Relaxed crystal structures

Nb3P (Pm-3n), relaxed in r2SCAN:
{"group": "Pm-3n", "cell": {"a": 5.045}, "sites": [["Nb", "6c", 0.25, 0, 0.5], ["P", "2a", 0, 0, 0]]}
